Relaxed structures from a DFT study of one NO molecule in amorphous SiOCN with 11% H (modelled as Si40O40N18C10H14)

They can include metastable forms, forms that only their symmetry keeps from distorting, and reference structures, such as a clean host or a free molecule. Many lattices were held, and may come from another functional. Learned potentials proposed many of the starting structures, and made any amorphous part.

A cell of the film with one added NO (10 C, 14 H, 19 N, 41 O and 40 Si atoms, net moment 1 μB), relaxed in r2SCAN+rVV10:
124
Lattice="11.6475 0.0188 0.1176 0.0186 11.5256 -0.0268 0.1177 -0.0266 11.4698" pbc="T T T"
O 2.363 11.362 0.003
O 0.14 4.125 0.331
H 6.226 3.101 0.377
Si 7.428 5.045 0.422
N 4.082 5.788 0.385
Si 5.234 7.087 0.611
C 9.303 5.11 0.743
O 11.591 6.924 0.736
O 7.438 9.303 0.727
Si 8.044 7.809 0.763
O 0.066 0.777 0.877
Si 10.335 3.566 0.943
Si 8.097 10.792 0.945
N 6.843 6.573 1.018
H 3.689 8.885 1.005
N 6.587 3.68 1.144
Si 11.221 10.792 1.268
C 4.412 8.378 1.651
Si 3.403 5.132 1.84
O 1.79 5.269 1.813
N 9.624 10.485 1.825
Si 0.709 6.495 2.038
H 5.126 9.149 1.952
O 7.182 0.065 2.062
O 4.003 3.65 2.145
N 9.049 7.662 2.129
O 0.676 10.263 2.192
Si 9.382 5.995 2.395
Si 5.585 3.35 2.532
H 11.337 2.223 2.743
C 10.586 3.022 2.766
N 1.682 7.773 2.805
N 2.369 1.404 2.91
Si 9.505 9.119 2.905
Si 3.441 7.679 3.05
O 5.643 1.817 3.081
H 9.661 2.56 3.146
O 3.85 6.091 3.067
O 8.286 5.172 3.28
C 10.966 5.998 3.273
Si 6.385 0.393 3.441
Si 0.83 9.173 3.362
O 5.346 10.67 3.663
O 5.922 4.358 3.767
N 10.868 8.787 3.896
O 8.254 9.323 3.929
O 2.574 1.388 4.058
Si 11.086 4.342 4.054
Si 7.034 5.392 4.283
O 6.686 6.994 4.29
H 1.793 3.969 4.388
Si 10.665 7.245 4.642
N 3.886 8.34 4.561
O 1.576 9.956 4.56
H 8.475 0.346 4.716
N 0.931 4.291 4.819
Si 7.707 8.141 4.923
Si 4.937 9.691 4.913
C 7.434 0.56 4.999
H 7.411 1.609 5.333
O 10.056 4.474 5.347
N 9.108 7.126 5.432
O 0.176 6.911 5.603
O 7.51 5 5.805
O 2.63 6.125 5.841
Si 1.102 5.601 5.927
C 6.564 9.236 5.93
Si 3.35 7.555 6.045
Si 2.234 10.176 6.005
N 3.919 10.578 5.996
Si 9.044 5.468 6.153
Si 7.066 11.038 6.489
O 4.733 7.216 6.789
O 1.379 11.373 6.754
N 2.333 8.669 6.917
O 5.771 0.215 7.333
Si 5.943 8.174 7.293
H 3.615 2.017 7.402
O 0.665 5.227 7.437
Si 4.542 10.726 7.605
O 8.186 11.066 7.659
N 9.534 5.254 7.785
H 2.247 3.042 7.884
O 6.861 7.06 8.107
Si 1.798 0.57 8.219
C 2.822 2.146 8.153
H 8.92 5.733 8.449
N 5.304 9.333 8.351
Si 11.065 4.988 8.556
Si 2.306 9.119 8.578
C 3.087 10.851 8.743
O 9.514 1.435 8.881
O 0.751 9.238 8.98
O 4.677 5.759 9.085
Si 8.862 11.459 9.076
O 9.984 10.292 9.192
N 11.557 3.491 9.325
Si 6.189 6.335 9.423
C 0.431 0.588 9.554
H 7.3 4.298 9.603
O 3.187 8.227 9.636
Si 10.76 2.015 9.752
O 11.052 6.035 9.814
Si 11.469 10.378 9.793
Si 3.501 2.332 9.892
Si 4.747 8.78 9.851
O 2.211 4.96 10.082
N 7.167 5.134 10.174
O 4.427 3.584 10.259
Si 3.836 5.1 10.309
O 4.451 1.095 10.372
Si 3.712 11.191 10.43
Si 1.119 3.804 10.472
N 5.755 7.612 10.492
H 6.911 11.246 10.593
C 7.931 0.07 10.756
H 7.846 1.149 10.943
N 2.068 2.425 10.893
O 4.743 10.05 10.882
O 9.23 7.522 10.997
Si 1.304 0.916 11.166
O 10.108 2.366 11.268
Si 10.425 6.397 11.262
O 11.452 9.953 11.352

A cell of the film with one added NO (10 C, 14 H, 19 N, 41 O and 40 Si atoms, net moment 1 μB), relaxed in r2SCAN+rVV10:
124
Lattice="11.6475 0.0188 0.1176 0.0186 11.5256 -0.0268 0.1177 -0.0266 11.4698" pbc="T T T"
O 2.367 11.366 0.003
O 0.14 4.124 0.331
H 6.228 3.101 0.375
Si 7.428 5.045 0.421
N 4.081 5.791 0.383
Si 5.233 7.088 0.61
C 9.303 5.11 0.743
O 11.591 6.923 0.738
O 7.438 9.303 0.727
Si 8.044 7.809 0.764
O 0.074 0.774 0.88
Si 10.335 3.566 0.943
Si 8.097 10.792 0.943
N 6.843 6.573 1.017
H 3.684 8.883 1.002
N 6.59 3.679 1.143
Si 11.219 10.789 1.263
C 4.409 8.379 1.65
Si 3.404 5.132 1.838
O 1.791 5.267 1.812
N 9.623 10.486 1.826
H 5.121 9.152 1.949
Si 0.709 6.492 2.04
O 7.181 0.067 2.057
O 4.006 3.651 2.135
N 9.05 7.662 2.13
O 0.672 10.236 2.173
Si 9.382 5.995 2.396
Si 5.583 3.35 2.528
H 11.328 2.214 2.743
C 10.585 3.021 2.767
N 1.682 7.766 2.811
Si 9.506 9.119 2.905
Si 3.441 7.676 3.049
O 2.333 1.146 3.079
O 5.635 1.816 3.078
H 9.656 2.565 3.145
O 3.853 6.09 3.065
O 8.284 5.173 3.279
C 10.965 5.996 3.274
Si 6.384 0.394 3.437
Si 0.831 9.169 3.36
O 5.345 10.671 3.661
O 5.923 4.356 3.765
N 10.868 8.786 3.899
O 8.253 9.324 3.928
N 2.677 1.634 4.078
Si 11.085 4.34 4.056
Si 7.032 5.392 4.282
O 6.684 6.994 4.289
H 1.787 3.91 4.434
Si 10.664 7.243 4.643
N 3.887 8.34 4.559
O 1.575 9.962 4.553
H 8.474 0.347 4.712
N 0.927 4.29 4.822
Si 7.706 8.141 4.922
Si 4.938 9.69 4.911
C 7.433 0.562 4.994
H 7.411 1.611 5.327
O 10.048 4.471 5.345
N 9.106 7.125 5.431
O 0.174 6.907 5.604
O 7.506 5.001 5.806
O 2.631 6.126 5.842
Si 1.104 5.6 5.928
C 6.564 9.238 5.928
Si 3.349 7.556 6.044
Si 2.234 10.179 5.999
N 3.92 10.577 5.993
Si 9.042 5.467 6.152
Si 7.064 11.041 6.484
O 1.381 11.379 6.747
O 4.731 7.22 6.79
N 2.331 8.672 6.913
O 5.769 0.218 7.328
Si 5.943 8.177 7.292
H 3.614 2.022 7.399
O 0.668 5.229 7.44
Si 4.542 10.729 7.602
O 8.184 11.073 7.654
N 9.534 5.256 7.784
H 2.246 3.045 7.884
O 6.861 7.063 8.106
Si 1.799 0.573 8.216
C 2.822 2.149 8.151
N 5.305 9.336 8.349
H 8.922 5.737 8.447
Si 11.065 4.99 8.556
Si 2.306 9.121 8.574
C 3.086 10.853 8.739
O 9.513 1.439 8.88
O 0.751 9.24 8.977
O 4.677 5.761 9.084
Si 8.862 11.462 9.07
O 9.985 10.295 9.174
N 11.557 3.493 9.325
Si 6.189 6.336 9.422
C 0.431 0.589 9.55
H 7.301 4.3 9.601
O 3.188 8.23 9.632
Si 10.76 2.017 9.751
O 11.051 6.037 9.815
Si 4.747 8.782 9.849
Si 11.466 10.38 9.783
Si 3.501 2.335 9.89
O 2.211 4.961 10.082
N 7.167 5.136 10.173
O 4.426 3.586 10.258
Si 3.836 5.102 10.308
O 4.452 1.097 10.367
Si 3.713 11.193 10.426
Si 1.119 3.805 10.472
N 5.755 7.614 10.491
H 6.915 11.242 10.588
C 7.934 0.068 10.752
H 7.847 1.146 10.941
N 2.068 2.425 10.892
O 4.744 10.052 10.88
O 9.231 7.523 10.998
Si 1.304 0.916 11.163
O 10.11 2.364 11.269
Si 10.426 6.398 11.264
O 11.436 9.958 11.342

A cell of the film with one added NO (10 C, 14 H, 19 N, 41 O and 40 Si atoms, net moment 1 μB), relaxed in r2SCAN+rVV10:
124
Lattice="11.6475 0.0188 0.1176 0.0186 11.5256 -0.0268 0.1177 -0.0266 11.4698" pbc="T T T"
O 2.372 11.368 0.003
O 0.141 4.125 0.332
H 6.224 3.097 0.373
Si 7.426 5.041 0.42
N 4.082 5.787 0.38
Si 5.234 7.085 0.608
C 9.302 5.108 0.737
O 11.591 6.923 0.725
O 7.437 9.3 0.726
Si 8.044 7.807 0.759
O 0.08 0.777 0.88
Si 10.335 3.566 0.941
Si 8.096 10.789 0.943
N 6.843 6.57 1.015
H 3.688 8.883 1
N 6.583 3.677 1.141
Si 11.223 10.793 1.266
C 4.412 8.377 1.647
Si 3.404 5.13 1.834
O 1.791 5.27 1.808
N 9.625 10.485 1.82
H 5.125 9.147 1.947
Si 0.709 6.497 2.029
O 7.181 0.063 2.058
O 3.998 3.647 2.139
N 9.05 7.662 2.124
O 0.678 10.254 2.184
Si 9.383 5.995 2.388
Si 5.578 3.345 2.528
H 11.328 2.219 2.743
C 10.585 3.025 2.762
N 1.683 7.77 2.8
Si 9.507 9.119 2.9
Si 3.441 7.676 3.046
O 5.639 1.813 3.077
H 9.66 2.567 3.147
O 3.85 6.088 3.062
O 8.288 5.171 3.273
C 10.967 6.001 3.264
Si 6.38 0.39 3.435
Si 0.832 9.171 3.358
O 5.348 10.661 3.656
O 5.922 4.356 3.761
N 10.869 8.786 3.892
O 8.255 9.323 3.925
Si 11.087 4.347 4.044
H 1.8 4.021 4.336
Si 7.035 5.39 4.275
O 6.688 6.992 4.285
Si 10.667 7.244 4.637
N 3.888 8.334 4.558
O 1.579 9.949 4.557
H 8.464 0.329 4.696
N 0.938 4.289 4.804
Si 7.709 8.139 4.918
Si 4.941 9.685 4.909
C 7.429 0.554 4.992
H 7.421 1.605 5.321
O 10.062 4.485 5.337
N 9.109 7.126 5.428
O 0.178 6.909 5.598
N 10.646 1.176 5.668
O 7.512 4.998 5.797
O 2.631 6.117 5.839
Si 1.102 5.596 5.919
C 6.567 9.233 5.927
Si 3.355 7.545 6.042
Si 2.241 10.162 6
N 3.923 10.576 5.989
Si 9.045 5.469 6.147
O 11.024 1.879 6.516
Si 7.067 11.035 6.484
O 4.74 7.207 6.781
O 1.391 11.354 6.754
N 2.342 8.66 6.917
O 5.774 0.21 7.333
Si 5.946 8.169 7.289
H 3.607 2.02 7.394
O 0.658 5.21 7.423
Si 4.543 10.723 7.601
O 8.194 11.075 7.649
N 9.53 5.243 7.778
H 2.235 3.038 7.88
C 2.815 2.144 8.146
O 6.864 7.058 8.105
Si 1.797 0.565 8.215
N 5.302 9.327 8.345
H 8.91 5.709 8.445
Si 11.061 4.98 8.55
Si 2.308 9.116 8.577
C 3.089 10.849 8.741
O 9.502 1.436 8.898
O 0.751 9.237 8.974
O 4.675 5.764 9.081
Si 8.856 11.455 9.078
O 9.982 10.291 9.189
N 11.553 3.49 9.33
Si 6.189 6.334 9.421
C 0.431 0.585 9.55
H 7.285 4.29 9.603
O 3.187 8.228 9.639
Si 10.759 2.013 9.755
O 11.049 6.034 9.804
Si 4.748 8.779 9.848
Si 11.468 10.376 9.788
Si 3.499 2.333 9.883
O 2.209 4.961 10.079
O 4.424 3.586 10.246
N 7.164 5.13 10.171
Si 3.834 5.101 10.303
O 4.453 1.098 10.36
Si 3.718 11.193 10.425
Si 1.117 3.805 10.471
N 5.757 7.612 10.489
H 6.904 11.229 10.593
C 7.922 0.061 10.753
H 7.83 1.14 10.937
N 2.068 2.425 10.888
O 4.75 10.052 10.877
O 9.228 7.521 10.991
Si 1.306 0.915 11.16
O 10.112 2.36 11.274
Si 10.424 6.396 11.253
O 11.453 9.956 11.348

A cell of the film with one added NO (10 C, 14 H, 19 N, 41 O and 40 Si atoms, net moment 1 μB), relaxed in r2SCAN+rVV10:
124
Lattice="11.6475 0.0188 0.1176 0.0186 11.5256 -0.0268 0.1177 -0.0266 11.4698" pbc="T T T"
O 2.373 11.364 0.002
O 0.141 4.114 0.342
H 6.223 3.097 0.372
Si 7.425 5.039 0.418
N 4.083 5.785 0.38
Si 5.234 7.083 0.607
C 9.301 5.105 0.735
O 11.592 6.918 0.725
O 7.44 9.3 0.719
Si 8.045 7.806 0.756
O 0.08 0.775 0.881
Si 10.33 3.56 0.942
Si 8.097 10.789 0.94
N 6.844 6.569 1.014
H 3.688 8.881 0.999
N 6.583 3.676 1.14
Si 11.221 10.792 1.266
C 4.411 8.375 1.646
Si 3.406 5.127 1.834
O 1.792 5.266 1.808
N 9.623 10.486 1.823
H 5.124 9.146 1.947
Si 0.71 6.493 2.028
O 7.178 0.061 2.053
O 3.999 3.644 2.139
N 9.051 7.661 2.12
O 0.676 10.248 2.18
Si 9.381 5.994 2.386
Si 5.578 3.342 2.527
H 11.308 2.207 2.751
C 10.571 3.019 2.765
N 1.682 7.766 2.8
Si 9.505 9.117 2.9
Si 3.44 7.673 3.044
O 5.639 1.81 3.076
H 9.64 2.574 3.149
O 3.851 6.086 3.062
O 8.286 5.171 3.272
C 10.966 5.998 3.263
Si 6.38 0.387 3.433
Si 0.83 9.167 3.356
O 5.347 10.659 3.655
O 5.923 4.352 3.76
N 10.868 8.783 3.893
O 8.252 9.319 3.922
Si 11.079 4.344 4.042
H 1.789 4.002 4.343
Si 7.033 5.388 4.275
O 6.686 6.99 4.283
Si 10.664 7.241 4.638
N 3.886 8.33 4.558
O 1.578 9.944 4.555
H 8.467 0.323 4.699
N 0.927 4.276 4.809
Si 7.706 8.137 4.917
Si 4.938 9.682 4.907
C 7.431 0.55 4.988
H 7.425 1.601 5.317
O 10.055 4.485 5.335
N 9.107 7.125 5.428
O 0.175 6.902 5.598
O 10.697 1.378 5.692
O 7.509 4.996 5.798
O 2.627 6.112 5.833
Si 1.098 5.589 5.92
C 6.564 9.23 5.925
Si 3.352 7.54 6.04
Si 2.238 10.156 5.999
N 3.919 10.572 5.987
Si 9.041 5.468 6.149
Si 7.065 11.034 6.481
N 11.111 1.993 6.59
O 4.737 7.202 6.78
O 1.385 11.344 6.754
N 2.34 8.654 6.916
O 5.771 0.208 7.329
Si 5.943 8.166 7.287
H 3.605 2.021 7.393
O 0.66 5.204 7.426
Si 4.54 10.721 7.599
O 8.191 11.074 7.647
N 9.53 5.244 7.78
H 2.232 3.038 7.88
C 2.812 2.143 8.144
O 6.862 7.056 8.104
Si 1.791 0.566 8.21
N 5.3 9.325 8.342
H 8.915 5.717 8.446
Si 11.062 4.975 8.552
Si 2.308 9.114 8.576
C 3.086 10.848 8.738
O 9.515 1.434 8.881
O 0.753 9.233 8.979
O 4.673 5.762 9.081
Si 8.862 11.454 9.07
O 9.987 10.29 9.176
N 11.554 3.492 9.341
Si 6.188 6.331 9.419
C 0.432 0.582 9.553
H 7.288 4.29 9.601
O 3.188 8.226 9.638
Si 10.763 2.011 9.755
O 11.051 6.033 9.803
Si 4.748 8.777 9.847
Si 11.468 10.374 9.787
Si 3.497 2.331 9.881
O 2.207 4.96 10.086
O 4.423 3.584 10.246
N 7.163 5.129 10.169
Si 3.833 5.099 10.305
O 4.453 1.096 10.358
Si 3.717 11.191 10.421
Si 1.117 3.803 10.479
N 5.757 7.61 10.488
H 6.913 11.237 10.585
C 7.932 0.064 10.748
H 7.843 1.143 10.934
N 2.07 2.422 10.89
O 4.75 10.051 10.875
O 9.229 7.518 10.989
Si 1.308 0.912 11.162
O 10.107 2.354 11.271
Si 10.424 6.393 11.252
O 11.442 9.955 11.347

A cell of the film with one added NO (10 C, 14 H, 19 N, 41 O and 40 Si atoms, net moment 1 μB), relaxed in r2SCAN+rVV10:
124
Lattice="11.6475 0.0188 0.1176 0.0186 11.5256 -0.0268 0.1177 -0.0266 11.4698" pbc="T T T"
O 2.372 11.374 0.006
O 0.136 4.124 0.33
H 6.229 3.097 0.38
Si 7.42 5.047 0.424
N 4.078 5.79 0.384
Si 5.23 7.088 0.612
C 9.297 5.111 0.741
O 11.586 6.924 0.731
O 7.437 9.308 0.726
Si 8.039 7.812 0.762
O 0.077 0.781 0.881
Si 10.329 3.567 0.941
Si 8.095 10.797 0.943
N 6.839 6.576 1.023
H 3.682 8.885 1.002
N 6.581 3.682 1.147
Si 11.221 10.797 1.268
C 4.406 8.381 1.649
Si 3.4 5.132 1.838
O 1.786 5.27 1.81
N 9.623 10.491 1.824
H 5.119 9.152 1.949
Si 0.705 6.497 2.033
O 7.18 0.069 2.06
O 3.995 3.649 2.143
N 9.047 7.666 2.126
O 0.676 10.255 2.184
Si 9.38 5.998 2.391
Si 5.574 3.348 2.533
H 11.318 2.215 2.749
C 10.578 3.025 2.765
N 1.678 7.772 2.803
Si 9.503 9.123 2.901
Si 3.436 7.679 3.048
O 5.64 1.817 3.084
H 9.646 2.576 3.145
O 3.846 6.091 3.065
O 8.284 5.175 3.277
C 10.963 6.001 3.269
Si 6.382 0.394 3.44
Si 0.828 9.174 3.359
O 5.347 10.668 3.661
O 5.917 4.361 3.765
N 10.865 8.79 3.893
O 8.251 9.327 3.926
Si 11.083 4.345 4.05
Si 7.029 5.397 4.273
O 6.683 6.998 4.283
H 1.793 4.002 4.359
Si 10.663 7.248 4.638
N 3.882 8.339 4.559
O 1.57 9.952 4.559
H 8.471 0.343 4.717
N 0.93 4.29 4.813
Si 7.703 8.144 4.919
Si 4.933 9.691 4.91
C 7.43 0.559 4.999
H 7.408 1.608 5.331
O 10.056 4.478 5.345
N 9.105 7.129 5.429
O 0.172 6.913 5.599
O 7.509 5.007 5.796
O 2.625 6.124 5.84
Si 1.097 5.601 5.923
C 6.56 9.235 5.929
Si 3.347 7.551 6.043
Si 2.228 10.173 6.003
N 3.911 10.581 5.99
Si 9.045 5.474 6.149
Si 7.062 11.036 6.488
O 4.733 7.209 6.781
O 1.373 11.369 6.754
N 2.334 8.666 6.919
O 5.763 0.205 7.333
N 6.013 3.258 7.273
Si 5.939 8.169 7.29
H 3.6 2.011 7.388
O 0.653 5.224 7.43
Si 4.533 10.719 7.601
O 8.181 11.066 7.659
N 9.523 5.246 7.781
H 2.24 3.041 7.876
O 6.867 2.872 7.969
C 2.814 2.145 8.146
O 6.857 7.058 8.107
Si 1.792 0.567 8.218
N 5.293 9.326 8.346
H 8.899 5.705 8.45
Si 11.056 4.985 8.553
Si 2.302 9.117 8.58
C 3.082 10.85 8.742
O 9.518 1.432 8.878
O 0.746 9.237 8.979
O 4.668 5.773 9.086
Si 8.859 11.461 9.073
O 9.98 10.292 9.189
N 11.553 3.492 9.324
Si 6.185 6.337 9.426
C 0.43 0.587 9.554
H 7.259 4.286 9.62
O 3.182 8.23 9.643
Si 10.758 2.015 9.751
O 11.043 6.035 9.809
Si 11.464 10.378 9.79
Si 3.496 2.337 9.883
Si 4.743 8.78 9.851
O 2.205 4.965 10.081
O 4.421 3.59 10.246
N 7.158 5.136 10.179
Si 3.83 5.106 10.307
O 4.452 1.101 10.357
Si 3.715 11.197 10.424
Si 1.114 3.807 10.469
N 5.755 7.617 10.494
H 6.909 11.248 10.59
C 7.928 0.074 10.753
H 7.841 1.153 10.938
N 2.066 2.428 10.887
O 4.746 10.055 10.877
O 9.223 7.523 10.995
Si 1.304 0.918 11.162
O 10.106 2.363 11.268
Si 10.418 6.398 11.258
O 11.448 9.959 11.35

A cell of the film with one added NO (10 C, 14 H, 19 N, 41 O and 40 Si atoms, net moment 1 μB), relaxed in r2SCAN+rVV10:
124
Lattice="11.6475 0.0188 0.1176 0.0186 11.5256 -0.0268 0.1177 -0.0266 11.4698" pbc="T T T"
O 2.363 11.364 0.015
H 6.23 3.102 0.348
O 0.141 4.128 0.334
Si 7.433 5.044 0.413
N 4.085 5.791 0.387
Si 5.24 7.086 0.611
C 9.308 5.113 0.738
O 11.597 6.926 0.732
O 7.443 9.304 0.722
Si 8.051 7.81 0.758
O 0.072 0.78 0.891
Si 10.336 3.569 0.944
Si 8.098 10.794 0.947
N 6.851 6.571 1.013
H 3.704 8.889 1.015
N 6.592 3.672 1.121
Si 11.219 10.795 1.276
C 4.423 8.374 1.66
Si 3.409 5.131 1.841
O 1.795 5.272 1.811
N 9.622 10.493 1.834
Si 0.716 6.5 2.036
H 5.141 9.139 1.966
O 7.178 0.062 2.062
O 4.007 3.648 2.132
N 9.056 7.668 2.124
O 0.677 10.254 2.188
Si 9.394 6.002 2.387
Si 5.588 3.346 2.509
H 11.325 2.218 2.752
C 10.586 3.027 2.768
N 1.687 7.775 2.808
Si 9.506 9.123 2.907
O 5.65 1.822 3.082
H 9.654 2.579 3.15
O 3.849 6.086 3.075
Si 3.445 7.676 3.055
O 8.307 5.18 3.278
C 10.974 6.005 3.27
Si 6.383 0.396 3.442
Si 0.833 9.175 3.365
O 5.949 4.371 3.721
O 5.344 10.675 3.667
N 10.869 8.79 3.899
O 8.254 9.324 3.931
Si 11.093 4.348 4.05
Si 7.048 5.397 4.269
O 6.69 6.996 4.288
H 1.807 4.012 4.356
Si 10.666 7.248 4.642
N 3.884 8.343 4.565
O 1.573 9.96 4.565
H 8.473 0.345 4.718
N 0.943 4.296 4.81
Si 7.707 8.143 4.926
Si 4.934 9.696 4.917
C 7.433 0.562 5.001
H 7.415 1.612 5.333
O 10.072 4.48 5.35
N 9.109 7.127 5.433
O 4.015 3.427 5.583
O 0.174 6.915 5.606
O 7.521 4.991 5.789
O 2.625 6.134 5.849
Si 1.099 5.603 5.924
C 6.561 9.24 5.931
Si 2.227 10.182 6.01
N 3.913 10.583 5.999
Si 3.344 7.565 6.05
Si 9.05 5.467 6.151
N 4.694 4.039 6.306
Si 7.062 11.042 6.491
O 4.724 7.227 6.798
O 1.374 11.376 6.765
N 2.326 8.675 6.923
O 5.765 0.221 7.332
Si 5.941 8.18 7.295
H 3.617 1.964 7.442
O 0.663 5.216 7.431
Si 4.538 10.73 7.61
O 8.18 11.071 7.663
N 9.534 5.248 7.784
H 2.268 3.028 7.882
O 6.858 7.062 8.103
Si 1.791 0.564 8.236
C 2.82 2.127 8.177
H 8.916 5.718 8.45
N 5.305 9.339 8.355
Si 11.066 4.983 8.555
Si 2.304 9.118 8.585
C 3.084 10.848 8.753
O 9.515 1.437 8.884
O 0.75 9.236 8.993
O 4.675 5.76 9.088
Si 8.86 11.461 9.078
O 9.982 10.292 9.187
N 11.559 3.489 9.329
Si 6.189 6.335 9.42
C 0.426 0.584 9.566
H 7.291 4.295 9.597
O 3.189 8.223 9.637
Si 10.759 2.014 9.757
O 11.058 6.035 9.809
Si 11.462 10.376 9.799
Si 3.501 2.328 9.909
Si 4.747 8.779 9.853
O 2.214 4.957 10.084
N 7.172 5.136 10.165
O 4.427 3.583 10.266
Si 3.838 5.099 10.313
O 4.452 1.092 10.387
Si 3.711 11.189 10.44
Si 1.12 3.803 10.476
N 5.758 7.612 10.491
H 6.912 11.251 10.596
C 7.933 0.073 10.758
H 7.849 1.152 10.947
N 2.067 2.425 10.908
O 4.741 10.045 10.89
O 9.237 7.523 10.992
Si 1.302 0.916 11.174
O 10.11 2.365 11.273
Si 10.432 6.399 11.257
O 11.438 9.957 11.358

A cell of the film with one added NO (10 C, 14 H, 19 N, 41 O and 40 Si atoms, net moment 1 μB), relaxed in r2SCAN+rVV10:
124
Lattice="11.6475 0.0188 0.1176 0.0186 11.5256 -0.0268 0.1177 -0.0266 11.4698" pbc="T T T"
O 2.363 11.363 0.014
H 6.231 3.102 0.347
O 0.141 4.128 0.332
Si 7.434 5.044 0.412
N 4.085 5.791 0.385
Si 5.239 7.086 0.61
C 9.308 5.113 0.737
O 11.597 6.926 0.732
O 7.442 9.304 0.721
Si 8.05 7.811 0.758
O 0.072 0.78 0.89
Si 10.336 3.569 0.943
Si 8.097 10.794 0.946
N 6.85 6.572 1.012
H 3.703 8.89 1.013
N 6.593 3.673 1.12
Si 11.219 10.795 1.275
C 4.422 8.375 1.657
Si 3.408 5.131 1.84
O 1.795 5.273 1.81
N 9.621 10.493 1.832
Si 0.715 6.5 2.035
H 5.14 9.14 1.962
O 7.177 0.062 2.062
O 4.008 3.649 2.13
N 9.055 7.668 2.124
O 0.676 10.254 2.188
Si 9.393 6.003 2.386
Si 5.589 3.348 2.508
H 11.324 2.218 2.751
C 10.584 3.027 2.767
N 1.686 7.775 2.807
Si 9.506 9.123 2.906
O 5.651 1.825 3.083
H 9.652 2.579 3.147
O 3.85 6.088 3.072
Si 3.444 7.677 3.053
O 8.306 5.179 3.276
C 10.972 6.004 3.269
Si 6.384 0.397 3.442
Si 0.832 9.175 3.365
O 5.948 4.372 3.721
O 5.343 10.676 3.667
N 10.868 8.79 3.898
O 8.253 9.325 3.93
Si 11.09 4.348 4.05
Si 7.048 5.399 4.268
O 6.689 6.997 4.285
H 1.804 3.998 4.368
Si 10.664 7.248 4.641
N 3.884 8.344 4.564
O 1.571 9.959 4.565
H 8.473 0.346 4.72
N 0.938 4.296 4.81
Si 7.706 8.144 4.924
Si 4.932 9.697 4.916
C 7.432 0.562 5.002
H 7.413 1.611 5.335
O 10.067 4.48 5.348
N 9.107 7.128 5.432
N 4.024 3.539 5.609
O 0.171 6.914 5.606
O 7.517 4.995 5.79
O 2.623 6.134 5.846
Si 1.096 5.603 5.923
C 6.56 9.239 5.93
Si 3.344 7.562 6.048
Si 2.226 10.181 6.01
N 3.912 10.585 5.998
Si 9.047 5.468 6.15
O 4.777 3.981 6.379
Si 7.062 11.041 6.491
O 4.726 7.22 6.792
O 1.372 11.373 6.766
N 2.328 8.673 6.922
O 5.765 0.218 7.334
Si 5.939 8.177 7.292
H 3.613 1.965 7.439
O 0.663 5.217 7.431
Si 4.536 10.729 7.609
O 8.18 11.069 7.662
N 9.533 5.249 7.783
H 2.264 3.026 7.884
O 6.858 7.061 8.101
Si 1.79 0.563 8.236
C 2.818 2.126 8.178
H 8.917 5.722 8.449
N 5.301 9.335 8.351
Si 11.065 4.983 8.554
Si 2.303 9.116 8.585
C 3.083 10.846 8.753
O 9.515 1.436 8.883
O 0.749 9.235 8.991
O 4.677 5.755 9.084
Si 8.86 11.46 9.078
O 9.981 10.291 9.189
N 11.558 3.488 9.328
Si 6.189 6.334 9.418
C 0.426 0.584 9.565
H 7.295 4.296 9.595
O 3.187 8.221 9.637
Si 10.759 2.014 9.756
O 11.057 6.035 9.808
Si 11.462 10.375 9.798
Si 3.5 2.327 9.909
Si 4.746 8.777 9.851
O 2.214 4.956 10.082
N 7.173 5.136 10.164
O 4.427 3.581 10.265
Si 3.839 5.098 10.311
O 4.452 1.091 10.387
Si 3.711 11.187 10.439
Si 1.12 3.803 10.475
N 5.757 7.611 10.489
H 6.911 11.251 10.595
C 7.932 0.074 10.758
H 7.848 1.152 10.946
N 2.066 2.424 10.908
O 4.741 10.043 10.887
O 9.236 7.524 10.992
Si 1.302 0.915 11.174
O 10.109 2.365 11.272
Si 10.432 6.399 11.256
O 11.439 9.956 11.358
